Relaxed structures from a DFT study of an adlayer of CN on Si/Ti-terminated Ti5Si3(0001)

They can include metastable forms and reference structures, such as a clean host or a free molecule. Learned potentials proposed many of the starting structures, and made any amorphous part.

A slab (C5N5Si36Ti54, net moment 1.1 μB), relaxed in rev-vdW-DF2 with the first 48 atoms held:
100
Lattice="12.894 0 0 -6.447 11.1665 0 0 0 25" pbc="T T F"
Si 6.447 0.807 6
Si 2.525 1.458 6
Si 10.369 1.458 6
Ti 0 1.858 6
Ti 4.838 2.793 6
Ti 8.056 2.793 6
Si 0 4.529 6
Si 3.922 5.18 6
Si 8.972 5.18 6
Ti 6.447 5.58 6
Ti -1.609 6.515 6
Ti 1.609 6.515 6
Si 6.447 8.251 6
Si -2.525 8.902 6
Si 2.525 8.902 6
Ti 0 9.303 6
Ti -4.838 10.237 6
Ti 4.838 10.237 6
Ti 4.298 0 7.276
Ti 8.596 0 7.276
Ti -2.149 3.722 7.276
Ti 2.149 3.722 7.276
Ti -4.298 7.444 7.276
Ti 4.298 7.444 7.276
Ti 1.609 0.929 8.552
Ti 11.285 0.929 8.552
Ti 6.447 1.864 8.552
Si 3.922 2.264 8.552
Si 8.972 2.264 8.552
Si 0 2.915 8.552
Ti 4.838 4.651 8.552
Ti 8.056 4.651 8.552
Ti 0 5.586 8.552
Si -2.525 5.987 8.552
Si 2.525 5.987 8.552
Si 6.447 6.637 8.552
Ti -1.609 8.373 8.552
Ti 1.609 8.373 8.552
Ti 6.447 9.308 8.552
Si -3.922 9.709 8.552
Si 3.922 9.709 8.552
Si 0 10.36 8.552
Ti 4.298 0 9.829
Ti 8.596 0 9.829
Ti -2.149 3.722 9.829
Ti 2.149 3.722 9.829
Ti -4.298 7.444 9.829
Ti 4.298 7.444 9.829
Ti -0.003 1.816 11.027
Ti 4.845 2.836 11.028
Ti 8.051 2.834 11.045
Ti -1.553 6.535 11.029
Ti 1.57 6.536 11.037
Ti 4.882 10.257 11.017
Si 6.426 0.821 11.124
Si 2.577 1.447 11.067
Si 3.882 5.217 11.093
Si 9.037 5.222 11.141
Ti 6.453 5.567 11.07
Si 6.433 8.228 11.094
Si -2.54 8.905 11.09
Si 2.568 8.931 11.149
Ti 0.014 9.324 11.103
Ti -4.824 10.232 11.081
Si 10.33 1.466 11.215
Si 0.006 4.481 11.181
Ti 2.257 3.661 12.431
Ti 8.449 0.009 12.519
Ti 4.327 7.443 12.536
Ti 8.505 7.517 12.486
Ti -2.113 11.081 12.522
Ti -2.124 3.709 12.56
Ti 1.576 0.844 13.409
Si 0.199 2.92 13.411
Si 2.528 5.851 13.447
Si -2.695 5.986 13.423
Si 3.864 9.895 13.445
Ti 8.029 4.529 13.473
Ti 4.82 4.553 13.482
Ti -1.617 8.295 13.512
Si 3.891 2.152 13.554
Si 9.025 2.193 13.556
Ti 1.673 8.27 13.61
Ti 6.331 9.208 13.625
Ti 11.509 0.99 13.741
Ti 6.453 2.023 13.664
Si 6.472 6.546 13.707
Ti -0.099 5.676 13.75
Si -3.93 9.69 13.775
Si -0.015 10.294 13.841
N -0.974 4.045 14.51
N 3.445 8.236 14.466
C 4.735 8.433 14.523
C -1.432 2.822 14.564
N 6.437 3.708 14.637
N 0.093 0.015 14.685
N -0.043 7.417 14.668
C 6.417 5.017 14.772
C -0.015 8.712 14.839
C -5.301 10.452 14.834

A slab (C5N5Si36Ti54, net moment 1.1 μB), relaxed in rev-vdW-DF2 with the first 48 atoms held:
100
Lattice="12.894 0 0 -6.447 11.1665 0 0 0 25" pbc="T T F"
Si 6.447 0.807 6
Si 2.525 1.458 6
Si 10.369 1.458 6
Ti 0 1.858 6
Ti 4.838 2.793 6
Ti 8.056 2.793 6
Si 0 4.529 6
Si 3.922 5.18 6
Si 8.972 5.18 6
Ti 6.447 5.58 6
Ti -1.609 6.515 6
Ti 1.609 6.515 6
Si 6.447 8.251 6
Si -2.525 8.902 6
Si 2.525 8.902 6
Ti 0 9.303 6
Ti -4.838 10.237 6
Ti 4.838 10.237 6
Ti 4.298 0 7.276
Ti 8.596 0 7.276
Ti -2.149 3.722 7.276
Ti 2.149 3.722 7.276
Ti -4.298 7.444 7.276
Ti 4.298 7.444 7.276
Ti 1.609 0.929 8.552
Ti 11.285 0.929 8.552
Ti 6.447 1.864 8.552
Si 3.922 2.264 8.552
Si 8.972 2.264 8.552
Si 0 2.915 8.552
Ti 4.838 4.651 8.552
Ti 8.056 4.651 8.552
Ti 0 5.586 8.552
Si -2.525 5.987 8.552
Si 2.525 5.987 8.552
Si 6.447 6.637 8.552
Ti -1.609 8.373 8.552
Ti 1.609 8.373 8.552
Ti 6.447 9.308 8.552
Si -3.922 9.709 8.552
Si 3.922 9.709 8.552
Si 0 10.36 8.552
Ti 4.298 0 9.829
Ti 8.596 0 9.829
Ti -2.149 3.722 9.829
Ti 2.149 3.722 9.829
Ti -4.298 7.444 9.829
Ti 4.298 7.444 9.829
Ti -0.002 1.821 11.049
Ti 4.86 2.85 11.017
Ti -1.572 6.515 11.038
Ti 1.586 6.542 11.014
Ti 4.862 10.274 11.036
Si 2.579 1.474 11.143
Ti 8.038 2.806 11.065
Si 0.024 4.492 11.139
Si 3.874 5.21 11.132
Si 8.995 5.226 11.068
Ti 6.44 5.595 11.091
Si 6.442 8.245 11.077
Si -2.554 8.889 11.085
Si 2.576 8.935 11.138
Ti 0.01 9.282 11.07
Ti -4.826 10.256 11.092
Si 6.431 0.801 11.159
Si 10.327 1.48 11.188
Ti -2.126 3.832 12.429
Ti 2.185 3.692 12.539
Ti 4.367 7.418 12.519
Ti 8.524 7.483 12.517
Ti -2.118 11.03 12.494
Ti 8.472 0 12.571
Si 4.117 2.095 13.435
Si 9.156 2.357 13.398
Ti 7.998 4.619 13.409
Si -0.08 3.044 13.476
Si 2.551 5.974 13.493
Ti 1.527 8.291 13.468
Ti 6.367 9.345 13.504
Si 3.798 9.658 13.493
Ti 1.573 1.032 13.598
Ti 4.779 4.553 13.596
Ti -0.031 5.79 13.553
Si -2.634 5.969 13.554
Ti -1.728 8.333 13.562
Ti 11.37 0.844 13.729
Ti 6.662 1.942 13.786
Si 6.442 6.595 13.786
Si -3.992 9.734 13.763
Si -0.088 10.241 13.766
C 9.516 0.733 14.504
N 2.474 2.567 14.462
C 3.293 3.576 14.514
N 8.242 1.033 14.574
N -0.046 7.407 14.632
N 6.572 3.728 14.686
N 6.445 11.163 14.668
C 6.453 5.013 14.825
C -0.09 8.703 14.833
C -5.34 10.495 14.816

A slab (C6N6Si36Ti54, net moment 1.1 μB), relaxed in rev-vdW-DF2 with the first 48 atoms held:
102
Lattice="12.894 0 0 -6.447 11.1665 0 0 0 25" pbc="T T F"
Si 6.447 0.807 6
Si 2.525 1.458 6
Si 10.369 1.458 6
Ti 0 1.858 6
Ti 4.838 2.793 6
Ti 8.056 2.793 6
Si 0 4.529 6
Si 3.922 5.18 6
Si 8.972 5.18 6
Ti 6.447 5.58 6
Ti -1.609 6.515 6
Ti 1.609 6.515 6
Si 6.447 8.251 6
Si -2.525 8.902 6
Si 2.525 8.902 6
Ti 0 9.303 6
Ti -4.838 10.237 6
Ti 4.838 10.237 6
Ti 4.298 0 7.276
Ti 8.596 0 7.276
Ti -2.149 3.722 7.276
Ti 2.149 3.722 7.276
Ti -4.298 7.444 7.276
Ti 4.298 7.444 7.276
Ti 1.609 0.929 8.552
Ti 11.285 0.929 8.552
Ti 6.447 1.864 8.552
Si 3.922 2.264 8.552
Si 8.972 2.264 8.552
Si 0 2.915 8.552
Ti 4.838 4.651 8.552
Ti 8.056 4.651 8.552
Ti 0 5.586 8.552
Si -2.525 5.987 8.552
Si 2.525 5.987 8.552
Si 6.447 6.637 8.552
Ti -1.609 8.373 8.552
Ti 1.609 8.373 8.552
Ti 6.447 9.308 8.552
Si -3.922 9.709 8.552
Si 3.922 9.709 8.552
Si 0 10.36 8.552
Ti 4.298 0 9.829
Ti 8.596 0 9.829
Ti -2.149 3.722 9.829
Ti 2.149 3.722 9.829
Ti -4.298 7.444 9.829
Ti 4.298 7.444 9.829
Ti 0.019 1.827 11.049
Ti 4.856 2.857 11.006
Ti -1.565 6.512 11.035
Ti 1.579 6.544 11.025
Si 6.416 0.82 11.126
Si 2.59 1.46 11.117
Ti 8.061 2.799 11.1
Si 0.026 4.488 11.141
Si 3.879 5.221 11.138
Si 9.01 5.224 11.081
Ti 6.449 5.594 11.092
Si 6.437 8.245 11.119
Si -2.547 8.889 11.081
Si 2.563 8.928 11.148
Ti 0.012 9.29 11.069
Ti -4.816 10.251 11.1
Ti 4.862 10.267 11.053
Si 10.35 1.488 11.163
Ti -2.112 3.805 12.436
Ti 8.414 0.033 12.486
Ti 2.222 3.648 12.493
Ti 8.551 7.506 12.518
Ti -2.087 11.03 12.494
Ti 4.336 7.451 12.569
Si 4.167 2.104 13.435
Si 9.219 2.3 13.45
Ti 8.036 4.573 13.416
Si 3.827 9.952 13.44
Si -0.022 3.103 13.469
Ti -0.02 5.797 13.543
Si 2.553 5.878 13.452
Si -2.626 5.955 13.527
Ti 1.617 1.028 13.584
Ti 4.807 4.564 13.577
Ti -1.696 8.312 13.554
Ti 1.647 8.267 13.606
Ti 6.32 9.296 13.62
Ti 11.507 0.959 13.682
Si 6.5 6.572 13.731
Ti 6.726 1.911 13.827
Si -3.964 9.736 13.791
Si -0.076 10.219 13.772
C 9.601 0.537 14.358
N 2.506 2.577 14.442
N 8.317 0.946 14.503
C 3.317 3.592 14.489
N 3.419 8.378 14.481
C 4.717 8.528 14.539
N -0.038 7.4 14.65
N 0.087 0.074 14.696
N 6.601 3.725 14.693
C 6.483 5.015 14.793
C -0.069 8.698 14.827
C -5.296 10.519 14.851

A slab (C6N6Si36Ti54, net moment 1.1 μB), relaxed in rev-vdW-DF2 with the first 48 atoms held:
102
Lattice="12.894 0 0 -6.447 11.1665 0 0 0 25" pbc="T T F"
Si 6.447 0.807 6
Si 2.525 1.458 6
Si 10.369 1.458 6
Ti 0 1.858 6
Ti 4.838 2.793 6
Ti 8.056 2.793 6
Si 0 4.529 6
Si 3.922 5.18 6
Si 8.972 5.18 6
Ti 6.447 5.58 6
Ti -1.609 6.515 6
Ti 1.609 6.515 6
Si 6.447 8.251 6
Si -2.525 8.902 6
Si 2.525 8.902 6
Ti 0 9.303 6
Ti -4.838 10.237 6
Ti 4.838 10.237 6
Ti 4.298 0 7.276
Ti 8.596 0 7.276
Ti -2.149 3.722 7.276
Ti 2.149 3.722 7.276
Ti -4.298 7.444 7.276
Ti 4.298 7.444 7.276
Ti 1.609 0.929 8.552
Ti 11.285 0.929 8.552
Ti 6.447 1.864 8.552
Si 3.922 2.264 8.552
Si 8.972 2.264 8.552
Si 0 2.915 8.552
Ti 4.838 4.651 8.552
Ti 8.056 4.651 8.552
Ti 0 5.586 8.552
Si -2.525 5.987 8.552
Si 2.525 5.987 8.552
Si 6.447 6.637 8.552
Ti -1.609 8.373 8.552
Ti 1.609 8.373 8.552
Ti 6.447 9.308 8.552
Si -3.922 9.709 8.552
Si 3.922 9.709 8.552
Si 0 10.36 8.552
Ti 4.298 0 9.829
Ti 8.596 0 9.829
Ti -2.149 3.722 9.829
Ti 2.149 3.722 9.829
Ti -4.298 7.444 9.829
Ti 4.298 7.444 9.829
Ti 0.013 1.792 10.999
Ti 6.46 5.514 10.998
Ti 0.013 9.236 11
Si 10.385 1.443 11.099
Si 2.568 1.482 11.137
Ti 4.885 2.78 11.062
Ti 8.07 2.762 11.102
Si 3.938 5.165 11.099
Si 9.015 5.205 11.137
Ti -1.561 6.502 11.062
Ti 1.623 6.484 11.101
Si -2.509 8.888 11.099
Si 2.568 8.926 11.137
Ti -4.825 10.206 11.101
Ti 4.885 10.224 11.062
Si 6.428 0.727 11.152
Si -0.019 4.45 11.152
Si 6.427 8.172 11.151
Ti 8.634 0.127 12.47
Ti 10.67 3.618 12.537
Ti 2.187 3.849 12.47
Ti 4.224 7.34 12.537
Ti -4.26 7.572 12.47
Ti -2.224 11.062 12.537
Ti 1.457 0.784 13.427
Si 3.701 2.211 13.429
Si 0.123 2.855 13.412
Ti 7.904 4.505 13.427
Si -2.746 5.934 13.428
Si 6.571 6.577 13.413
Ti 1.457 8.229 13.427
Si 3.701 9.656 13.429
Si 0.123 10.3 13.411
Ti 11.386 0.86 13.742
Ti 6.241 1.743 13.654
Ti 4.939 4.582 13.741
Ti -0.206 5.465 13.653
Ti -1.508 8.304 13.742
Ti 6.241 9.187 13.653
Si 8.908 2.214 13.875
Si 2.461 5.935 13.873
Si -3.987 9.657 13.876
N 5.337 0.198 14.471
C 11.281 2.698 14.494
N -1.11 3.92 14.47
C 4.835 6.42 14.494
N 5.337 7.642 14.471
C -1.612 10.142 14.495
N 6.423 3.646 14.677
N -0.023 7.369 14.677
N 6.423 11.091 14.677
C 7.52 2.949 14.847
C 1.073 6.672 14.845
C -5.375 10.394 14.847

A slab (C6N6Si36Ti54, net moment 1.1 μB), relaxed in rev-vdW-DF2 with the first 48 atoms held:
102
Lattice="12.894 0 0 -6.447 11.1665 0 0 0 25" pbc="T T F"
Si 6.447 0.807 6
Si 2.525 1.458 6
Si 10.369 1.458 6
Ti 0 1.858 6
Ti 4.838 2.793 6
Ti 8.056 2.793 6
Si 0 4.529 6
Si 3.922 5.18 6
Si 8.972 5.18 6
Ti 6.447 5.58 6
Ti -1.609 6.515 6
Ti 1.609 6.515 6
Si 6.447 8.251 6
Si -2.525 8.902 6
Si 2.525 8.902 6
Ti 0 9.303 6
Ti -4.838 10.237 6
Ti 4.838 10.237 6
Ti 4.298 0 7.276
Ti 8.596 0 7.276
Ti -2.149 3.722 7.276
Ti 2.149 3.722 7.276
Ti -4.298 7.444 7.276
Ti 4.298 7.444 7.276
Ti 1.609 0.929 8.552
Ti 11.285 0.929 8.552
Ti 6.447 1.864 8.552
Si 3.922 2.264 8.552
Si 8.972 2.264 8.552
Si 0 2.915 8.552
Ti 4.838 4.651 8.552
Ti 8.056 4.651 8.552
Ti 0 5.586 8.552
Si -2.525 5.987 8.552
Si 2.525 5.987 8.552
Si 6.447 6.637 8.552
Ti -1.609 8.373 8.552
Ti 1.609 8.373 8.552
Ti 6.447 9.308 8.552
Si -3.922 9.709 8.552
Si 3.922 9.709 8.552
Si 0 10.36 8.552
Ti 4.298 0 9.829
Ti 8.596 0 9.829
Ti -2.149 3.722 9.829
Ti 2.149 3.722 9.829
Ti -4.298 7.444 9.829
Ti 4.298 7.444 9.829
Ti -0.026 1.806 10.984
Ti 6.445 5.553 11.002
Ti 0.02 9.262 10.999
Si 2.524 1.439 11.094
Si 10.346 1.461 11.144
Ti 4.828 2.751 11.089
Ti 8.022 2.791 11.11
Si 3.917 5.169 11.089
Ti -1.553 6.495 11.064
Ti 1.611 6.485 11.081
Si 6.434 8.196 11.139
Si -2.518 8.893 11.064
Si 2.532 8.896 11.127
Ti -4.849 10.204 11.11
Ti 4.844 10.225 11.071
Si 6.419 0.731 11.152
Si 0.05 4.457 11.177
Si 8.998 5.205 11.196
Ti 8.563 0.026 12.466
Ti -2.084 3.743 12.468
Ti 2.288 3.663 12.516
Ti 4.27 7.432 12.478
Ti -4.263 7.561 12.471
Ti -2.287 11.101 12.509
Si 0.16 2.788 13.417
Ti 4.999 4.519 13.447
Ti 1.607 0.78 13.529
Si -2.714 5.933 13.504
Si 6.613 6.521 13.462
Ti -1.644 8.233 13.513
Ti 1.42 8.168 13.497
Si -0.168 10.201 13.473
Ti 11.493 0.75 13.591
Si 9.266 2.215 13.634
Ti 7.906 4.389 13.587
Si 3.651 9.649 13.614
Ti 6.672 1.65 13.721
Si 2.706 5.869 13.708
Ti 6.218 9.089 13.741
Si 3.983 2.16 13.824
Ti -0.089 5.375 13.783
Si -3.94 9.63 13.919
C 11.158 2.614 14.344
C 4.546 6.322 14.325
C 1.835 10.014 14.312
N 7.59 0.012 14.41
N -1.105 3.807 14.422
N 5.268 7.476 14.401
N 6.468 3.554 14.67
N 6.471 11.045 14.66
C -0.33 7.428 14.813
C 5.368 2.879 14.863
C -5.36 10.334 14.899
N 0.62 6.755 15.244

A slab (C6N6Si36Ti54, net moment 1.1 μB), relaxed in rev-vdW-DF2 with the first 48 atoms held:
102
Lattice="12.894 0 0 -6.447 11.1665 0 0 0 25" pbc="T T F"
Si 6.447 0.807 6
Si 2.525 1.458 6
Si 10.369 1.458 6
Ti 0 1.858 6
Ti 4.838 2.793 6
Ti 8.056 2.793 6
Si 0 4.529 6
Si 3.922 5.18 6
Si 8.972 5.18 6
Ti 6.447 5.58 6
Ti -1.609 6.515 6
Ti 1.609 6.515 6
Si 6.447 8.251 6
Si -2.525 8.902 6
Si 2.525 8.902 6
Ti 0 9.303 6
Ti -4.838 10.237 6
Ti 4.838 10.237 6
Ti 4.298 0 7.276
Ti 8.596 0 7.276
Ti -2.149 3.722 7.276
Ti 2.149 3.722 7.276
Ti -4.298 7.444 7.276
Ti 4.298 7.444 7.276
Ti 1.609 0.929 8.552
Ti 11.285 0.929 8.552
Ti 6.447 1.864 8.552
Si 3.922 2.264 8.552
Si 8.972 2.264 8.552
Si 0 2.915 8.552
Ti 4.838 4.651 8.552
Ti 8.056 4.651 8.552
Ti 0 5.586 8.552
Si -2.525 5.987 8.552
Si 2.525 5.987 8.552
Si 6.447 6.637 8.552
Ti -1.609 8.373 8.552
Ti 1.609 8.373 8.552
Ti 6.447 9.308 8.552
Si -3.922 9.709 8.552
Si 3.922 9.709 8.552
Si 0 10.36 8.552
Ti 4.298 0 9.829
Ti 8.596 0 9.829
Ti -2.149 3.722 9.829
Ti 2.149 3.722 9.829
Ti -4.298 7.444 9.829
Ti 4.298 7.444 9.829
Ti -0.005 1.784 10.984
Ti 4.84 2.848 11.016
Ti -1.544 6.532 11.024
Ti 1.569 6.534 11.029
Ti 4.871 10.251 11.009
Si 6.436 0.834 11.129
Si 2.583 1.441 11.105
Ti 8.068 2.841 11.064
Si 3.888 5.216 11.124
Si 9.035 5.237 11.121
Ti 6.459 5.577 11.07
Si 6.433 8.232 11.102
Si -2.534 8.894 11.07
Ti 0.014 9.334 11.107
Ti -4.815 10.233 11.101
Si 10.333 1.466 11.196
Si 0.011 4.481 11.166
Si 2.567 8.93 11.159
Ti 8.461 0.028 12.525
Ti 2.273 3.639 12.465
Ti -2.151 3.747 12.514
Ti 8.527 7.548 12.484
Ti -2.085 11.019 12.489
Ti 4.327 7.431 12.553
Si 0.096 2.951 13.251
Si 2.518 5.865 13.433
Si -2.684 6.012 13.426
Si 3.864 9.89 13.428
Si 4.13 2.083 13.451
Ti 8.072 4.546 13.467
Ti -1.617 8.321 13.516
Ti 1.64 0.973 13.565
Si 9.115 2.196 13.583
Ti 4.782 4.545 13.593
Ti 1.678 8.266 13.622
Ti 6.346 9.246 13.64
Ti 11.529 0.961 13.694
Ti 6.6 2.054 13.67
Ti -0.103 5.677 13.737
Si 6.503 6.569 13.703
Si -3.925 9.72 13.808
Si 0.006 10.302 13.852
N 2.467 2.559 14.453
C -1.449 2.801 14.521
C 3.281 3.579 14.495
N -0.965 4.018 14.476
N 3.457 8.265 14.478
C 4.746 8.455 14.529
N 0.093 0.017 14.684
N 6.547 3.747 14.665
N -0.039 7.416 14.672
C 6.482 5.046 14.787
C -0.01 8.713 14.837
C -5.281 10.486 14.862

A slab (C8N8Si36Ti54, net moment 1 μB), relaxed in rev-vdW-DF2 with the first 48 atoms held:
106
Lattice="12.894 0 0 -6.447 11.1665 0 0 0 25" pbc="T T F"
Si 6.447 0.807 6
Si 2.525 1.458 6
Si 10.369 1.458 6
Ti 0 1.858 6
Ti 4.838 2.793 6
Ti 8.056 2.793 6
Si 0 4.529 6
Si 3.922 5.18 6
Si 8.972 5.18 6
Ti 6.447 5.58 6
Ti -1.609 6.515 6
Ti 1.609 6.515 6
Si 6.447 8.251 6
Si -2.525 8.902 6
Si 2.525 8.902 6
Ti 0 9.303 6
Ti -4.838 10.237 6
Ti 4.838 10.237 6
Ti 4.298 0 7.276
Ti 8.596 0 7.276
Ti -2.149 3.722 7.276
Ti 2.149 3.722 7.276
Ti -4.298 7.444 7.276
Ti 4.298 7.444 7.276
Ti 1.609 0.929 8.552
Ti 11.285 0.929 8.552
Ti 6.447 1.864 8.552
Si 3.922 2.264 8.552
Si 8.972 2.264 8.552
Si 0 2.915 8.552
Ti 4.838 4.651 8.552
Ti 8.056 4.651 8.552
Ti 0 5.586 8.552
Si -2.525 5.987 8.552
Si 2.525 5.987 8.552
Si 6.447 6.637 8.552
Ti -1.609 8.373 8.552
Ti 1.609 8.373 8.552
Ti 6.447 9.308 8.552
Si -3.922 9.709 8.552
Si 3.922 9.709 8.552
Si 0 10.36 8.552
Ti 4.298 0 9.829
Ti 8.596 0 9.829
Ti -2.149 3.722 9.829
Ti 2.149 3.722 9.829
Ti -4.298 7.444 9.829
Ti 4.298 7.444 9.829
Ti 0.001 1.773 10.991
Ti 4.875 2.876 11.017
Ti 1.58 6.519 11.044
Si 6.421 0.819 11.076
Si 2.605 1.457 11.108
Ti 8.065 2.773 11.061
Si 0.003 4.49 11.144
Si 9.012 5.205 11.078
Ti 6.456 5.626 11.118
Ti -1.587 6.526 11.066
Si 6.399 8.287 11.109
Si -2.554 8.901 11.139
Ti 0.001 9.282 11.098
Ti -4.82 10.239 11.102
Ti 4.826 10.262 11.071
Si 10.342 1.478 11.169
Si 3.904 5.239 11.15
Si 2.546 8.899 11.155
Ti 8.435 7.508 12.404
Ti -2.127 3.747 12.512
Ti 2.286 3.677 12.453
Ti -1.981 11.08 12.5
Ti 1.901 11.126 12.476
Ti 4.373 7.431 12.612
Si 0.107 3.023 13.227
Ti 7.946 4.421 13.321
Si 4.134 2.134 13.442
Si 9.153 2.217 13.415
Si -2.806 5.942 13.424
Si 2.548 5.878 13.477
Si 3.836 9.992 13.477
Ti 1.64 1.08 13.561
Ti 4.822 4.577 13.642
Ti -0.089 5.721 13.644
Ti 1.593 8.225 13.633
Ti 6.389 9.372 13.683
Si -3.863 9.925 13.709
Ti 11.529 1.049 13.805
Ti 6.679 1.847 13.846
Si 6.526 6.5 13.844
Ti -1.981 8.258 13.757
Si -0.113 10.168 13.847
C 9.554 0.448 14.304
N 7.664 7.763 14.4
C -3.877 7.932 14.425
N 3.424 8.402 14.447
N 8.281 0.902 14.498
N 2.494 2.624 14.45
C 3.305 3.643 14.504
N -0.909 4.117 14.511
C 4.725 8.542 14.538
C -1.333 2.906 14.614
N 0.159 0.111 14.703
N 6.576 3.643 14.687
N -0.073 7.378 14.696
C 6.588 4.944 14.823
C -5.184 10.604 14.846
C -0.157 8.653 14.885

A slab (C8N8Si36Ti54, net moment 1 μB), relaxed in rev-vdW-DF2 with the first 48 atoms held:
106
Lattice="12.894 0 0 -6.447 11.1665 0 0 0 25" pbc="T T F"
Si 6.447 0.807 6
Si 2.525 1.458 6
Si 10.369 1.458 6
Ti 0 1.858 6
Ti 4.838 2.793 6
Ti 8.056 2.793 6
Si 0 4.529 6
Si 3.922 5.18 6
Si 8.972 5.18 6
Ti 6.447 5.58 6
Ti -1.609 6.515 6
Ti 1.609 6.515 6
Si 6.447 8.251 6
Si -2.525 8.902 6
Si 2.525 8.902 6
Ti 0 9.303 6
Ti -4.838 10.237 6
Ti 4.838 10.237 6
Ti 4.298 0 7.276
Ti 8.596 0 7.276
Ti -2.149 3.722 7.276
Ti 2.149 3.722 7.276
Ti -4.298 7.444 7.276
Ti 4.298 7.444 7.276
Ti 1.609 0.929 8.552
Ti 11.285 0.929 8.552
Ti 6.447 1.864 8.552
Si 3.922 2.264 8.552
Si 8.972 2.264 8.552
Si 0 2.915 8.552
Ti 4.838 4.651 8.552
Ti 8.056 4.651 8.552
Ti 0 5.586 8.552
Si -2.525 5.987 8.552
Si 2.525 5.987 8.552
Si 6.447 6.637 8.552
Ti -1.609 8.373 8.552
Ti 1.609 8.373 8.552
Ti 6.447 9.308 8.552
Si -3.922 9.709 8.552
Si 3.922 9.709 8.552
Si 0 10.36 8.552
Ti 4.298 0 9.829
Ti 8.596 0 9.829
Ti -2.149 3.722 9.829
Ti 2.149 3.722 9.829
Ti -4.298 7.444 9.829
Ti 4.298 7.444 9.829
Ti -1.535 6.553 10.963
Ti 1.544 6.573 10.981
Si 6.452 8.242 10.98
Ti 4.925 10.27 10.969
Si 6.414 0.75 11.139
Si 10.371 1.436 11.098
Si 2.557 1.492 11.074
Ti 0.004 1.856 11.059
Ti 8.059 2.821 11.057
Si 9.08 5.223 11.101
Ti 6.455 5.512 11.132
Ti -4.819 10.232 11.072
Ti 4.904 2.874 11.166
Si -0.022 4.509 11.172
Si 3.838 5.245 11.201
Si -2.549 8.885 11.176
Si 2.598 8.96 11.219
Ti 0.017 9.27 11.154
N 6.639 3.697 12.202
Ti 4.202 0.005 12.471
Ti 8.555 0.096 12.509
Ti 10.629 3.548 12.507
Ti 2.121 3.775 12.523
Ti 8.41 7.37 12.458
Ti 4.519 7.484 12.53
Si 2.556 6.311 13.331
Ti 1.456 0.9 13.399
C 6.196 4.382 13.364
Si -2.37 5.831 13.372
Ti 6.381 9.426 13.358
Si 3.93 9.765 13.396
Ti 8.227 4.514 13.473
Ti 6.369 2.121 13.605
Si -0.076 3.005 13.624
Ti 0.125 5.861 13.573
Si -0.308 10.337 13.616
Si 3.729 2.124 13.708
Ti 1.627 8.723 13.739
Si -4 9.721 13.662
Ti 11.434 0.888 13.842
Ti -1.989 8.197 13.758
Si 6.398 6.399 13.881
Si 9.055 2.135 14.12
Ti 4.293 4.709 14.089
C 7.674 0.74 14.358
N 0.981 4.234 14.448
N 8.132 6.419 14.422
C -3.602 7.122 14.42
C 2.225 4.72 14.455
N 1.325 10.563 14.49
N -6.406 11.121 14.648
C -5.299 10.444 14.752
C -0.323 7.747 14.857
N 0.82 7.405 15.162
C 4.554 2.718 15.311
C 10.461 1.43 15.683
N 4.982 3.584 16.016
N 9.923 1.753 16.684

A slab (C8N8Si36Ti54, net moment 1 μB), relaxed in rev-vdW-DF2 with the first 48 atoms held:
106
Lattice="12.894 0 0 -6.447 11.1665 0 0 0 25" pbc="T T F"
Si 6.447 0.807 6
Si 2.525 1.458 6
Si 10.369 1.458 6
Ti 0 1.858 6
Ti 4.838 2.793 6
Ti 8.056 2.793 6
Si 0 4.529 6
Si 3.922 5.18 6
Si 8.972 5.18 6
Ti 6.447 5.58 6
Ti -1.609 6.515 6
Ti 1.609 6.515 6
Si 6.447 8.251 6
Si -2.525 8.902 6
Si 2.525 8.902 6
Ti 0 9.303 6
Ti -4.838 10.237 6
Ti 4.838 10.237 6
Ti 4.298 0 7.276
Ti 8.596 0 7.276
Ti -2.149 3.722 7.276
Ti 2.149 3.722 7.276
Ti -4.298 7.444 7.276
Ti 4.298 7.444 7.276
Ti 1.609 0.929 8.552
Ti 11.285 0.929 8.552
Ti 6.447 1.864 8.552
Si 3.922 2.264 8.552
Si 8.972 2.264 8.552
Si 0 2.915 8.552
Ti 4.838 4.651 8.552
Ti 8.056 4.651 8.552
Ti 0 5.586 8.552
Si -2.525 5.987 8.552
Si 2.525 5.987 8.552
Si 6.447 6.637 8.552
Ti -1.609 8.373 8.552
Ti 1.609 8.373 8.552
Ti 6.447 9.308 8.552
Si -3.922 9.709 8.552
Si 3.922 9.709 8.552
Si 0 10.36 8.552
Ti 4.298 0 9.829
Ti 8.596 0 9.829
Ti -2.149 3.722 9.829
Ti 2.149 3.722 9.829
Ti -4.298 7.444 9.829
Ti 4.298 7.444 9.829
Ti 0.002 1.774 10.99
Ti 4.875 2.876 11.015
Ti 1.581 6.515 11.047
Si 6.423 0.821 11.077
Si 2.605 1.46 11.104
Ti 8.068 2.775 11.064
Si 0.005 4.489 11.145
Si 3.906 5.238 11.146
Si 9.014 5.205 11.082
Ti 6.458 5.627 11.122
Ti -1.585 6.528 11.063
Si 6.394 8.287 11.104
Ti -0.003 9.285 11.098
Ti -4.831 10.244 11.08
Ti 4.818 10.258 11.069
Si 10.345 1.474 11.179
Si -2.559 8.903 11.153
Si 2.542 8.898 11.153
Ti 2.285 3.68 12.447
Ti 8.429 7.503 12.41
Ti -2.121 3.748 12.511
Ti -1.969 11.08 12.509
Ti 1.903 11.126 12.477
Ti 4.37 7.427 12.607
Si 0.113 3.01 13.241
Ti 7.956 4.431 13.334
Si 4.135 2.137 13.44
Si 9.153 2.219 13.414
Si -2.794 5.945 13.414
Si 2.551 5.874 13.484
Si 3.835 9.996 13.491
Ti 1.661 1.077 13.56
Ti 4.832 4.58 13.631
Ti -0.083 5.722 13.642
Ti 1.595 8.224 13.633
Si -3.889 9.905 13.608
Ti 6.378 9.383 13.662
Ti 11.522 1.047 13.831
Ti 6.679 1.858 13.848
Ti -1.986 8.267 13.779
Si 6.525 6.511 13.858
Si -0.107 10.17 13.858
C 9.54 0.454 14.318
N 2.506 2.631 14.444
N 7.651 7.79 14.414
C -3.895 7.981 14.43
N 3.429 8.397 14.442
N 8.266 0.897 14.499
C 3.305 3.661 14.489
N -0.901 4.12 14.517
C 4.733 8.532 14.524
C -1.328 2.912 14.627
C 0.181 0.085 14.726
N 6.576 3.651 14.691
N -0.068 7.377 14.698
C 6.588 4.951 14.826
N -5.141 10.592 14.827
C -0.152 8.652 14.893
